Relaxed point defects in PbCu2O2 (C2/c)

Each is one defect in a periodic cell, named by the atoms that it adds and removes. Nearby atoms may have rearranged, and its site needn't be the most stable one. Unless it was free, the lattice is the bulk crystal's, which may come from another functional.

One O vacancy (Cu24O23Pb12, charge +1, atomic moments summing to 0.9 μB), loosely relaxed in r2SCAN:
59
Lattice="-8.1064 4.1746 4.4672 -4.0816 8.3492 -4.4142 -4.0816 -8.3492 -4.4142" pbc="T T T"
Cu -8.156 -2.045 -6.605
Cu -10.113 0.009 -6.645
Cu -12.107 2.1 -6.586
O -5.565 2.673 -5.699
Pb -7.084 1.024 -5.368
O -8.649 2.678 -5.328
Cu -6.115 -2.125 -4.392
Cu -4.109 0.019 -4.441
Cu -12.195 0.058 -4.387
Cu -10.141 2.112 -4.39
Cu -8.108 4.213 -4.43
Cu -6.081 6.349 -4.37
O -7.592 -2.716 -3.452
O -3.546 1.514 -3.502
O -11.644 1.562 -3.465
O -7.576 5.718 -3.483
Pb -4.805 -5.396 -3.429
Pb -13.231 3.199 -3.283
Pb -5.083 3.184 -3.276
Pb -9.168 7.347 -3.291
O -6.568 -6.835 -3.151
Pb -9.148 -1.053 -3.214
O -10.75 -2.695 -3.061
O -6.658 1.485 -3.12
O -14.782 1.561 -3.076
O -10.696 5.694 -3.073
Cu -4.105 -2.126 -2.218
Cu -6.122 -0.023 -2.174
Cu -8.143 2.082 -2.18
Cu -10.152 4.183 -2.161
Cu -10.186 -4.178 -2.112
Cu -12.179 6.262 -2.14
O -5.567 -1.53 -1.262
O -1.564 2.673 -1.339
O -9.556 10.996 -1.271
O -9.627 2.663 -1.249
O -5.551 6.866 -1.242
Pb -7.109 -3.188 -1.055
Pb -11.199 1.034 -1.096
Pb -3.106 1.004 -1.114
Pb -7.139 5.222 -1.095
Pb -11.198 9.405 -1.042
O -4.662 2.647 -0.894
O -12.77 2.68 -0.881
O -8.677 6.894 -0.869
O -8.77 -1.595 -0.796
Cu -12.054 -3.964 -0.079
Cu -10.412 -2.278 -0.078
Cu -6.154 2.044 0.009
Cu -4.082 4.133 0.045
Cu -10.168 6.294 0.041
Cu -8.208 -0.072 0.098
O -7.628 1.471 0.956
Pb -9.174 3.133 1.138
O -10.726 1.484 1.318
Cu -10.167 -0.028 2.224
Cu -10.168 8.382 2.234
Cu -8.131 6.184 2.348
O -8.63 2.759 3.577

One Cu vacancy (Cu23O24Pb12, charge -1), loosely relaxed in r2SCAN:
59
Lattice="-8.1064 4.1746 4.4672 -4.0816 8.3492 -4.4142 -4.0816 -8.3492 -4.4142" pbc="T T T"
O -7.546 1.682 -7.824
Cu -10.22 0.001 -6.559
Pb -7.158 1.046 -5.652
O -5.558 2.684 -5.663
O -8.726 2.674 -5.304
Cu -8.11 -4.165 -4.4
Cu -6.113 -2.058 -4.413
Cu -10.214 2.092 -4.384
Cu -8.178 4.167 -4.366
Cu -6.141 6.157 -4.444
O -7.594 -2.641 -3.476
O -11.716 1.526 -3.476
O -3.531 1.495 -3.472
O -7.62 5.671 -3.443
Pb -5.062 -5.192 -3.308
Pb -9.147 -0.992 -3.304
Pb -5.099 3.14 -3.301
Pb -13.281 3.175 -3.298
Pb -9.158 7.336 -3.273
O -6.643 -6.853 -3.102
O -10.693 -2.651 -3.102
O -14.797 1.512 -3.073
O -6.649 1.502 -3.103
O -10.727 5.694 -3.103
Cu -4.07 -2.107 -2.205
Cu -12.177 -2.045 -2.19
Cu -6.088 -0.004 -2.19
Cu -8.134 2.089 -2.182
Cu -10.179 4.181 -2.181
Cu -4.09 6.225 -2.175
Cu -12.199 6.284 -2.159
O -5.544 -1.516 -1.263
O -9.621 2.675 -1.267
O -1.471 2.669 -1.295
O -5.576 6.825 -1.263
O -9.629 11.027 -1.262
Pb -7.116 -3.157 -1.091
Pb -11.17 1.041 -1.067
Pb -2.985 1.004 -1.069
Pb -7.126 5.169 -1.061
Pb -11.205 9.362 -1.058
O -8.652 -1.492 -0.921
O -12.74 2.684 -0.893
O -4.553 2.653 -0.891
O -8.678 6.82 -0.889
Cu -8.093 0.012 0.002
Cu -6.053 2.085 0.021
Cu -12.188 4.177 0.05
Cu -10.159 6.239 0.049
Cu -8.159 8.345 0.031
Cu -10.131 -1.979 0.079
O -7.543 1.506 0.939
O -10.712 1.497 1.296
Pb -9.113 3.139 1.279
Cu -4.054 2.087 2.234
Cu -6.049 4.174 2.195
Cu -10.147 0.002 2.255
Cu -10.146 8.353 2.256
O -8.726 2.494 3.457

One Pb vacancy (Cu24O24Pb11, charge -2), loosely relaxed in r2SCAN:
59
Lattice="-8.1064 4.1746 4.4672 -4.0816 8.3492 -4.4142 -4.0816 -8.3492 -4.4142" pbc="T T T"
Cu -8.171 -2.053 -6.628
O -5.534 -5.5 -5.722
Pb -7.376 1.152 -5.694
O -5.601 2.627 -5.706
O -8.772 2.835 -5.279
Cu -6.135 -2.131 -4.42
Cu -4.12 -0.038 -4.432
Cu -10.2 2.131 -4.367
Cu -6.122 6.296 -4.405
Cu -8.136 4.247 -4.322
O -7.6 -2.705 -3.474
O -3.576 1.477 -3.546
O -15.429 5.499 -3.47
O -11.66 1.468 -3.444
O -7.567 5.743 -3.399
Pb -9.087 -0.993 -3.28
Pb -5.11 3.096 -3.312
Pb -13.195 3.206 -3.259
Pb -9.187 7.351 -3.266
O -10.711 -2.594 -3.082
O -6.643 1.482 -3.055
O -14.812 1.594 -3.138
O -10.721 5.629 -3.097
Cu -4.013 -2.117 -2.193
Cu -12.188 -1.971 -2.157
Cu -6.059 -0.025 -2.17
Cu -8.146 2.048 -2.154
Cu -10.178 4.12 -2.164
Cu -12.228 6.218 -2.191
Cu -14.211 8.312 -2.169
Cu -6.169 8.298 -2.166
Cu -10.195 -4.106 -2.147
O -5.487 -1.541 -1.264
O -9.66 2.593 -1.244
O -5.548 6.824 -1.225
O -9.681 11.078 -1.217
Pb -7.006 -3.243 -1.146
Pb -11.208 9.396 -1.069
Pb -11.255 0.901 -1.02
Pb -7.096 5.188 -1.035
O -8.529 -1.49 -0.945
Pb -2.812 1.137 -0.936
O -12.758 2.612 -0.872
O -4.57 2.633 -0.926
O -8.691 6.812 -0.886
Cu -9.971 -2.123 0.015
Cu -8.05 0.027 -0.005
Cu -6.055 2.092 0.03
Cu -4.05 4.138 0.006
Cu -10.197 6.23 0.01
Cu -8.16 8.33 0.037
O -7.568 1.547 0.947
Pb -9.181 3.169 1.108
O -2.812 1.319 1.309
O -10.669 1.467 1.313
Cu -4.169 2.061 2.243
Cu -10.178 8.439 2.195
O -8.697 2.683 3.489
Cu -8.055 4.164 4.416

One interstitial O atom (Cu24O25Pb12, charge -2), loosely relaxed in r2SCAN:
61
Lattice="-8.1064 4.1746 4.4672 -4.0816 8.3492 -4.4142 -4.0816 -8.3492 -4.4142" pbc="T T T"
O -7.575 1.557 -7.941
Cu -6.121 -4.075 -6.61
Cu -8.161 -2.035 -6.593
Cu -10.155 -0.007 -6.587
Cu -12.078 2.075 -6.502
O -13.589 2.676 -5.621
O -5.504 2.67 -5.603
O -8.726 2.746 -5.385
Pb -7.272 0.929 -5.177
Cu -8.153 4.278 -4.558
Cu -6.093 6.336 -4.468
Cu -8.09 -4.091 -4.386
Cu -6.081 -2.017 -4.398
Cu -10.223 2.05 -4.42
O -7.634 5.794 -3.63
O -7.566 -2.577 -3.461
O -8.856 0.689 -3.527
O -11.773 1.522 -3.474
O -3.447 1.532 -3.501
Pb -4.942 3.237 -3.362
Pb -5.001 -5.156 -3.282
Pb -9.185 7.4 -3.313
Pb -9.531 -1.303 -3.173
Pb -13.208 3.236 -3.241
O -6.568 -6.838 -3.116
O -14.781 1.603 -3.073
O -10.692 5.712 -3.095
O -6.4 1.637 -3.035
Cu -4.08 -2.151 -2.237
Cu -5.957 0.078 -2.153
Cu -10.119 4.219 -2.159
Cu -14.198 8.26 -2.151
Cu -8.02 2.045 -2.129
Cu -12.18 6.263 -2.133
O -5.51 -1.48 -1.272
O -1.504 2.755 -1.3
Pb -7.144 5.081 -1.291
O -5.585 6.811 -1.254
Pb -11.092 1.032 -1.159
O -9.555 2.723 -1.24
Pb -7.086 -3.126 -1.103
Pb -3.048 1.085 -1.057
Pb -11.122 9.407 -1.059
O -8.63 6.835 -0.985
O -12.68 2.679 -0.875
O -4.57 2.749 -0.876
O -8.58 -1.455 -0.794
Cu -12.142 -4.121 0.04
Cu -6.11 2.158 -0.02
Cu -10.094 6.266 -0.016
Cu -8.136 8.361 -0.042
Cu -10.063 -2.032 0.136
Cu -8.053 0.076 0.078
Cu -12.135 4.187 0.064
O -7.578 1.611 0.988
O -7.346 4.928 1.08
Pb -9.278 3.178 1.155
O -10.774 1.319 1.278
Cu -6.187 3.937 2.096
Cu -8.38 6.029 2.139
O -8.582 2.697 3.559

One interstitial O atom (Cu24O25Pb12, charge -1, atomic moments summing to 1 μB), loosely relaxed in r2SCAN:
61
Lattice="-8.1064 4.1746 4.4672 -4.0816 8.3492 -4.4142 -4.0816 -8.3492 -4.4142" pbc="T T T"
O -7.581 1.548 -7.924
Cu -6.131 -4.094 -6.608
Cu -8.163 -2.033 -6.585
Cu -10.159 -0.003 -6.613
Cu -12.099 2.078 -6.532
O -5.537 2.648 -5.606
O -13.597 2.663 -5.629
O -8.762 2.766 -5.415
Pb -7.263 0.981 -5.243
Cu -8.167 4.273 -4.553
Cu -10.232 2.013 -4.469
Cu -6.09 6.336 -4.46
Cu -8.079 -4.069 -4.38
Cu -6.083 -1.996 -4.4
O -7.623 5.774 -3.618
O -8.922 0.886 -3.47
O -11.774 1.52 -3.507
O -3.449 1.529 -3.5
O -7.565 -2.552 -3.449
Pb -4.941 3.228 -3.351
Pb -5.009 -5.15 -3.329
Pb -9.2 7.371 -3.319
Pb -9.526 -1.268 -3.17
Pb -13.236 3.23 -3.246
O -6.579 -6.827 -3.121
O -14.791 1.585 -3.068
O -10.706 5.68 -3.078
O -6.394 1.586 -3.018
Cu -4.065 -2.178 -2.242
Cu -5.936 0.017 -2.174
Cu -14.192 8.255 -2.162
Cu -7.993 1.981 -2.117
Cu -10.104 4.206 -2.135
Cu -12.198 6.231 -2.12
O -5.507 -1.534 -1.276
O -1.514 2.732 -1.305
Pb -7.127 5.113 -1.275
O -9.507 2.708 -1.238
O -5.584 6.837 -1.248
Pb -7.118 -3.124 -1.1
Pb -11.099 1.039 -1.144
Pb -3.065 1.073 -1.059
Pb -11.13 9.393 -1.052
O -8.631 6.82 -0.985
O -12.681 2.688 -0.884
O -4.566 2.767 -0.87
O -8.596 -1.447 -0.793
Cu -12.143 -4.13 0.048
Cu -6.089 2.173 -0.003
Cu -10.093 6.263 -0.009
Cu -8.146 8.339 -0.034
Cu -10.083 -2.038 0.124
Cu -8.051 0.063 0.103
Cu -12.129 4.192 0.052
O -7.554 1.609 0.98
O -7.254 5.017 1.089
Pb -9.248 3.181 1.175
O -10.731 1.341 1.28
Cu -6.182 3.957 2.118
Cu -8.366 6.04 2.137
O -8.583 2.694 3.557

One interstitial Cu atom (Cu25O24Pb12, charge +1), loosely relaxed in r2SCAN:
61
Lattice="-8.1064 4.1746 4.4672 -4.0816 8.3492 -4.4142 -4.0816 -8.3492 -4.4142" pbc="T T T"
O -7.57 1.518 -7.871
O -5.524 2.553 -5.659
Pb -7.154 0.985 -5.445
O -8.718 2.64 -5.325
Cu -6.456 -2.37 -4.856
Cu -12.175 0.042 -4.386
Cu -10.2 2.096 -4.375
Cu -8.181 4.131 -4.372
Cu -16.229 4.191 -4.334
Cu -6.062 6.271 -4.33
O -7.743 -2.75 -3.513
O -3.461 1.656 -3.513
O -7.595 5.656 -3.491
O -11.682 1.543 -3.422
Pb -13.238 3.196 -3.36
Pb -5.083 -5.206 -3.3
Cu -5.063 -1.328 -3.304
Pb -9.187 -1.016 -3.302
Pb -5.102 3.208 -3.31
O -6.661 -6.842 -3.16
O -10.673 5.721 -3.158
Pb -9.101 7.354 -3.242
O -10.742 -2.661 -3.103
O -14.769 1.52 -3.088
O -6.753 1.657 -3.079
Cu -4.106 6.276 -2.268
Cu -8.124 -6.254 -2.198
Cu -10.162 -4.164 -2.184
Cu -8.256 2.225 -2.186
Cu -10.214 4.218 -2.173
Cu -12.16 6.212 -2.181
Cu -14.088 8.213 -2.19
Cu -6.115 8.349 -2.236
Cu -6.278 0.241 -1.945
Cu -3.716 -2.409 -1.732
O -5.489 -1.461 -1.441
O -1.49 2.681 -1.281
O -5.573 6.844 -1.305
Pb -3.023 1.008 -1.166
O -9.73 2.722 -1.2
O -9.6 11.029 -1.248
Pb -7.092 -3.127 -1.136
Pb -11.169 9.351 -1.076
Pb -11.225 1.037 -1.031
O -4.638 2.584 -0.967
Pb -7.106 5.184 -1.047
O -8.654 -1.484 -0.91
O -8.608 6.899 -0.942
O -12.805 2.728 -0.716
Cu -12.017 4.431 -0.211
Cu -8.097 0.009 0.034
Cu -6.09 2.036 0.018
Cu -4.185 4.064 0.035
Cu -10.09 6.392 0.024
Cu -10.121 -2.059 0.061
O -7.56 1.511 0.984
Pb -9.139 3.141 1.181
O -10.556 1.393 1.367
Cu -8.129 6.276 2.245
Cu -10.12 8.345 2.219
O -8.617 2.674 3.589

One interstitial Pb atom (Cu24O24Pb13, charge +2), loosely relaxed in r2SCAN:
61
Lattice="-8.1064 4.1746 4.4672 -4.0816 8.3492 -4.4142 -4.0816 -8.3492 -4.4142" pbc="T T T"
Pb -7.277 1.112 -5.692
O -5.626 2.663 -5.733
O -8.734 2.797 -5.409
Cu -6.367 -2.526 -5.201
Cu -10.178 2.142 -4.467
Cu -12.168 -0.035 -4.365
Cu -8.144 4.222 -4.393
Cu -6.128 6.31 -4.357
Cu -8.143 -4.163 -4.344
O -7.516 -2.593 -3.585
O -3.557 1.459 -3.59
O -3.566 -6.773 -3.538
O -11.632 1.517 -3.531
Pb -5.146 -5.097 -3.433
Pb -5.569 -0.808 -3.429
Pb -13.229 3.159 -3.435
O -7.593 5.693 -3.418
Pb -9.192 -1.014 -3.343
Pb -5.102 3.13 -3.324
O -6.612 -6.811 -3.173
O -10.655 -2.704 -3.099
O -14.787 1.491 -3.089
O -10.725 5.7 -3.09
Pb -9.132 7.361 -3.097
O -6.604 1.489 -2.93
Cu -10.113 4.166 -2.257
Cu -4.158 6.291 -2.337
Cu -8.14 2.115 -2.161
Cu -12.249 6.262 -2.207
Cu -6.099 8.375 -2.23
Cu -3.938 -2.209 -1.822
O -1.492 2.602 -1.378
Cu -6.364 0.37 -1.283
O -9.633 2.687 -1.263
O -5.582 6.857 -1.308
O -9.629 10.92 -1.323
Pb -11.16 1.008 -1.177
Pb -3.091 1.025 -1.071
O -12.708 2.657 -1.129
Pb -7.062 5.134 -1.065
Pb -11.265 9.342 -1.084
Pb -7.151 -3.127 -0.979
O -5.523 -1.473 -1.05
O -8.667 -1.43 -0.869
O -4.633 2.69 -0.848
O -8.614 6.773 -0.818
Cu -11.866 4.352 -0.535
Cu -12.203 -4.133 0.027
Cu -10.167 -2.022 0.026
Cu -10.131 6.259 0.073
Cu -8.245 0.041 0.182
Cu -6.09 2.216 0.206
O -7.638 1.583 1.03
Pb -9.227 3.208 1.174
O -10.77 1.529 1.361
Cu -10.109 8.215 2.032
Cu -10.166 0.007 2.22
Cu -4.022 2.069 2.187
Cu -6.032 4.117 2.195
Cu -8.074 6.188 2.238
O -8.689 2.7 3.552

One interstitial Pb atom (Cu24O24Pb13, charge +1, atomic moments summing to 0.5 μB), loosely relaxed in r2SCAN:
61
Lattice="-8.1064 4.1746 4.4672 -4.0816 8.3492 -4.4142 -4.0816 -8.3492 -4.4142" pbc="T T T"
Pb -7.249 1.101 -5.709
O -5.605 2.672 -5.721
O -8.71 2.776 -5.399
Cu -6.361 -2.54 -5.192
Cu -10.165 2.142 -4.465
Cu -12.161 -0.029 -4.359
Cu -8.141 4.216 -4.389
Cu -6.128 6.31 -4.359
Cu -8.15 -4.193 -4.338
O -7.526 -2.627 -3.587
O -3.563 1.479 -3.591
O -3.57 -6.765 -3.548
O -11.629 1.529 -3.535
Pb -5.151 -5.093 -3.42
Pb -9.173 -0.996 -3.35
Pb -5.577 -0.8 -3.433
Pb -13.222 3.195 -3.438
O -7.592 5.692 -3.416
Pb -5.105 3.148 -3.318
O -6.626 -6.815 -3.165
O -10.657 -2.693 -3.103
O -14.777 1.484 -3.1
O -10.717 5.701 -3.092
Pb -9.128 7.378 -3.103
O -6.613 1.504 -2.939
Cu -10.113 4.169 -2.25
Cu -4.143 6.287 -2.342
Cu -8.148 2.123 -2.166
Cu -12.235 6.271 -2.205
Cu -6.097 8.372 -2.233
Cu -3.956 -2.204 -1.826
O -1.488 2.603 -1.363
Cu -6.367 0.383 -1.294
O -9.639 2.688 -1.257
O -5.568 6.856 -1.314
O -9.644 10.932 -1.321
Pb -11.165 0.986 -1.179
Pb -3.085 1.005 -1.07
O -12.717 2.648 -1.143
Pb -7.064 5.137 -1.053
Pb -11.262 9.333 -1.082
Pb -7.139 -3.152 -0.985
O -5.523 -1.454 -1.033
O -8.661 -1.442 -0.871
O -4.643 2.666 -0.848
O -8.613 6.781 -0.813
Cu -11.872 4.357 -0.539
Cu -12.203 -4.132 0.026
Cu -10.164 -2.027 0.02
Cu -10.14 6.273 0.068
Cu -8.244 0.034 0.179
Cu -6.103 2.21 0.212
O -7.654 1.58 1.03
Pb -9.243 3.214 1.171
O -10.777 1.517 1.37
Cu -10.104 8.207 2.031
Cu -10.163 0.004 2.225
Cu -4.04 2.066 2.193
Cu -6.05 4.122 2.186
Cu -8.072 6.198 2.242
O -8.687 2.698 3.553

O in place of one Cu atom (Cu23O25Pb12, charge -1), loosely relaxed in r2SCAN:
60
Lattice="-8.1064 4.1746 4.4672 -4.0816 8.3492 -4.4142 -4.0816 -8.3492 -4.4142" pbc="T T T"
O -7.534 1.73 -7.786
Cu -12.184 2.037 -6.551
Cu -6.167 4.069 -6.612
Cu -6.129 -4.098 -6.53
Cu -10.192 -0.054 -6.479
O -5.461 -5.557 -5.609
Pb -7.125 1.042 -5.605
O -5.506 2.657 -5.609
O -8.69 2.647 -5.211
Cu -8.057 -4.161 -4.361
Cu -6.077 -2.067 -4.381
Cu -4.134 -0.007 -4.405
Cu -12.228 0.064 -4.374
Cu -6.183 6.058 -4.416
Cu -10.203 2.108 -4.32
Cu -8.165 4.12 -4.232
O -11.74 1.592 -3.451
O -7.53 -2.652 -3.411
O -3.659 1.481 -3.424
Pb -9.026 -0.956 -3.279
Pb -13.332 3.221 -3.288
O -7.593 5.619 -3.318
Pb -5.127 -5.2 -3.201
Pb -5.129 3.16 -3.208
Pb -9.048 7.335 -3.202
O -14.832 1.531 -3.057
O -6.605 -6.924 -3.03
O -10.529 -2.581 -2.961
O -6.688 1.52 -3.042
O -10.659 5.698 -3.029
Cu -10.024 -4.166 -2.157
Cu -4.158 -2.161 -2.177
Cu -6.092 0.028 -2.122
Cu -8.181 2.094 -2.134
Cu -10.16 4.164 -2.12
Cu -4.128 6.206 -2.14
Cu -12.061 -2.066 -2.007
Cu -12.075 6.275 -1.999
O -5.553 -1.486 -1.192
Pb -2.821 0.966 -1.182
O -9.657 2.643 -1.185
O -5.577 6.778 -1.159
O -9.591 11.008 -1.218
Pb -11.256 0.976 -1.138
Pb -7.107 -3.145 -0.997
Pb -11.132 9.289 -1.016
O -8.63 -1.459 -0.868
O -12.741 2.676 -0.909
O -4.447 2.677 -0.894
Pb -7.199 5.171 -0.8
O -8.71 6.871 -0.8
Cu -7.977 0.021 0.01
Cu -10.14 -1.937 0.086
Cu -5.898 2.091 0.063
Cu -10.211 6.188 0.125
O -7.379 1.477 0.966
O -10.911 1.286 1.281
Pb -9.185 2.829 1.255
O -9.031 4.943 1.507
O -8.792 2.309 3.418

O in place of one Cu atom (Cu23O25Pb12, charge -3), loosely relaxed in r2SCAN:
60
Lattice="-8.1064 4.1746 4.4672 -4.0816 8.3492 -4.4142 -4.0816 -8.3492 -4.4142" pbc="T T T"
O -7.589 1.636 -7.771
Cu -8.241 -2.053 -6.479
Cu -12.186 2.118 -6.52
Cu -6.128 -4.028 -6.421
Cu -10.228 0.046 -6.427
O -5.578 2.715 -5.659
O -5.479 -5.536 -5.587
Pb -7.133 1.052 -5.593
O -13.687 2.655 -5.566
O -8.736 2.62 -5.219
Cu -6.098 6.037 -4.465
Cu -8.11 -4.134 -4.373
Cu -6.114 -2.07 -4.367
Cu -4.202 0.022 -4.385
Cu -10.251 2.031 -4.343
Cu -8.168 4.085 -4.258
O -7.572 -2.645 -3.396
O -11.771 1.517 -3.427
O -3.762 1.535 -3.438
O -7.498 5.536 -3.363
Pb -5.084 -5.192 -3.257
Pb -8.916 7.409 -3.293
Pb -9.132 -0.988 -3.203
Pb -13.258 3.233 -3.241
Pb -5.188 3.208 -3.187
O -10.672 5.856 -3.112
O -6.599 -6.816 -2.985
O -10.58 -2.662 -3.019
O -6.745 1.561 -3.018
O -14.813 1.645 -2.897
Cu -2.061 -4.135 -2.205
Cu -4.046 -2.023 -2.21
Cu -8.281 2.162 -2.214
Cu -10.256 4.306 -2.191
Cu -10.078 -4.203 -2.133
Cu -12.097 -2.043 -2.087
Cu -6.125 0.046 -2.149
Cu -12.132 6.357 -2.071
O -5.54 -1.48 -1.265
Pb -2.772 0.925 -1.314
O -9.773 2.759 -1.33
O -5.656 6.84 -1.148
Pb -7.05 -3.156 -1.023
Pb -11.195 1.045 -1.019
O -8.695 -1.563 -0.886
O -12.768 2.687 -0.872
O -4.548 2.752 -0.936
Pb -7.237 5.182 -0.902
O -8.778 6.848 -0.862
Pb -11.096 9.221 -0.847
Cu -10.285 6.107 0.047
Cu -10.195 -2.039 0.088
Cu -5.741 1.864 0.133
Cu -8.222 8.345 0.071
Cu -7.94 -0.251 0.171
Pb -8.709 2.823 1.14
O -6.819 0.788 1.182
O -10.712 1.543 1.297
O -9.35 4.862 1.514
O -8.686 2.313 3.405

O in place of one Cu atom (Cu23O25Pb12, charge -2, atomic moments summing to 1 μB), loosely relaxed in r2SCAN:
60
Lattice="-8.1064 4.1746 4.4672 -4.0816 8.3492 -4.4142 -4.0816 -8.3492 -4.4142" pbc="T T T"
O -7.58 1.66 -7.776
Cu -8.236 -2.067 -6.483
Cu -12.189 2.095 -6.536
Cu -6.12 -4.05 -6.415
Cu -10.221 0.043 -6.444
O -5.58 2.717 -5.665
Pb -7.131 1.043 -5.6
O -5.46 -5.537 -5.548
O -8.732 2.618 -5.209
Cu -6.097 6.073 -4.463
Cu -8.101 -4.154 -4.38
Cu -6.113 -2.112 -4.369
Cu -4.226 -0.026 -4.385
Cu -10.244 2.018 -4.339
Cu -8.162 4.092 -4.258
O -3.77 1.502 -3.477
O -7.583 -2.662 -3.403
O -11.757 1.489 -3.422
O -7.502 5.555 -3.37
Pb -8.954 7.397 -3.295
Pb -5.083 -5.171 -3.212
Pb -9.105 -0.989 -3.216
Pb -13.254 3.198 -3.242
Pb -5.201 3.191 -3.211
O -10.688 5.833 -3.099
O -6.597 -6.822 -3.012
O -10.593 -2.655 -2.97
O -6.74 1.54 -3.023
O -14.814 1.609 -2.903
Cu -2.064 -4.129 -2.205
Cu -4.032 -2.026 -2.204
Cu -6.122 0.025 -2.151
Cu -8.255 2.16 -2.195
Cu -10.243 4.282 -2.199
Cu -10.071 -4.213 -2.122
Cu -12.159 6.349 -2.097
Cu -12.114 -2.105 -2.025
O -5.535 -1.498 -1.263
Pb -2.817 0.959 -1.262
O -9.749 2.755 -1.312
O -9.604 10.979 -1.16
O -5.646 6.846 -1.15
Pb -7.061 -3.161 -1.027
Pb -11.157 1.044 -1.008
O -8.691 -1.55 -0.885
O -12.762 2.634 -0.874
O -4.512 2.719 -0.948
Pb -7.209 5.192 -0.929
O -8.795 6.841 -0.86
Pb -11.137 9.258 -0.855
Cu -10.301 6.089 0.038
Cu -10.179 -2.016 0.102
Cu -5.748 1.874 0.116
Cu -8.228 8.34 0.066
Cu -7.949 -0.218 0.154
O -6.894 0.878 1.168
Pb -8.718 2.876 1.163
O -10.691 1.556 1.294
O -9.319 5.066 1.462
O -8.683 2.394 3.423

O in place of one Pb atom (Cu24O25Pb11, charge -2), loosely relaxed in r2SCAN:
60
Lattice="-8.1064 4.1746 4.4672 -4.0816 8.3492 -4.4142 -4.0816 -8.3492 -4.4142" pbc="T T T"
Cu -8.142 -1.973 -6.595
O -5.612 -5.481 -5.78
Pb -7.394 1.111 -5.75
O -5.52 2.465 -5.713
O -8.742 2.803 -5.209
Cu -6.322 -2.15 -4.616
Cu -6.118 6.33 -4.397
Cu -10.196 2.091 -4.337
Cu -8.102 4.201 -4.241
O -7.798 -2.7 -3.633
O -11.67 1.418 -3.463
O -3.593 1.383 -3.53
O -15.435 5.625 -3.517
Pb -13.071 3.2 -3.392
O -7.526 5.729 -3.375
O -5.097 -2.833 -3.303
Pb -5.159 2.987 -3.317
Pb -9.215 -0.954 -3.189
Pb -9.257 7.256 -3.154
O -10.772 -2.628 -3.067
O -14.827 1.659 -3.149
O -10.63 5.46 -3.082
O -6.709 1.388 -3.018
Cu -2.148 4.292 -2.314
Cu -12.26 -1.976 -2.19
Cu -12.138 6.046 -2.191
Cu -14.041 8.181 -2.16
Cu -8.226 1.935 -2.101
Cu -10.15 3.955 -2.126
Cu -6.2 8.358 -2.149
Cu -3.859 -2.168 -1.986
Cu -6.039 0.002 -1.989
Pb -6.72 -3.337 -1.522
O -9.717 11 -1.299
O -5.566 6.875 -1.241
O -5.312 -1.44 -1.084
O -9.725 2.443 -1.142
O -12.957 2.733 -1.058
O -8.437 -1.616 -1.027
Pb -7.039 5.166 -1.033
Pb -11.256 9.357 -1.022
Pb -2.813 1.104 -0.933
O -4.622 2.534 -0.946
O -8.674 6.722 -0.804
Pb -11.582 0.831 -0.636
Cu -12.287 4.148 -0.085
Cu -4.205 4.093 -0.065
Cu -12.087 -4.115 -0.021
Cu -9.887 -2.16 -0.026
Cu -8.033 -0.119 -0.02
Cu -6.079 1.951 0.027
Cu -10.191 6.14 0.064
Cu -8.154 8.265 0.076
O -7.568 1.395 0.967
Pb -9.083 3.1 1.048
O -2.735 1.413 1.296
O -10.515 1.411 1.497
Cu -4.174 2.054 2.175
Cu -6.149 4.193 2.236
O -8.67 2.721 3.535

O in place of one Pb atom (Cu24O25Pb11, charge -4), loosely relaxed in r2SCAN:
60
Lattice="-8.1064 4.1746 4.4672 -4.0816 8.3492 -4.4142 -4.0816 -8.3492 -4.4142" pbc="T T T"
O -7.362 1.423 -7.946
Cu -8.15 -1.972 -6.587
Pb -7.369 1.08 -5.708
O -5.528 2.497 -5.693
O -8.743 2.765 -5.181
Cu -6.324 -2.076 -4.518
Cu -4.148 -0.05 -4.466
Cu -6.126 6.311 -4.423
Cu -10.197 2.057 -4.312
Cu -8.101 4.189 -4.243
O -7.83 -2.666 -3.554
O -11.698 1.405 -3.48
O -3.575 1.429 -3.526
O -7.554 5.734 -3.394
O -5.095 -3.392 -3.295
Pb -5.126 3.039 -3.328
Pb -13.04 3.193 -3.259
Pb -9.315 7.233 -3.301
O -10.782 -2.589 -3.09
Pb -9.182 -0.939 -3.125
O -6.654 1.424 -3.059
O -14.813 1.678 -3.146
O -10.654 5.45 -3.056
Cu -2.167 4.311 -2.295
Cu -12.15 6.061 -2.161
Cu -6.228 8.352 -2.185
Cu -10.245 -4.089 -2.145
Cu -3.845 -2.11 -2.07
Cu -6.043 -0.039 -2.103
Cu -8.144 1.96 -2.098
Cu -10.1 3.968 -2.112
Cu -14.037 8.225 -2.129
Pb -6.582 -3.532 -1.679
O -1.547 2.856 -1.39
O -9.709 11.084 -1.257
O -5.4 -1.51 -1.194
O -9.623 2.475 -1.151
O -5.586 6.898 -1.246
Pb -7.045 5.202 -1.061
O -8.533 -1.516 -0.969
Pb -2.835 1.084 -0.963
O -4.586 2.598 -0.975
Pb -11.205 9.408 -1.023
O -12.866 2.671 -0.943
O -8.693 6.747 -0.874
Pb -11.726 0.63 -0.461
Cu -4.178 4.162 -0.083
Cu -12.106 -4.135 -0.001
Cu -9.954 -2.117 0.013
Cu -8.026 -0.047 0.012
Cu -6.036 2.021 0.004
Cu -10.188 6.156 0.023
Cu -8.199 8.288 0.016
O -7.506 1.469 0.971
Pb -9.107 3.113 1.023
O -2.816 1.392 1.275
O -10.462 1.429 1.441
Cu -4.206 2.093 2.185
Cu -8.206 6.381 2.174
O -8.658 2.712 3.527
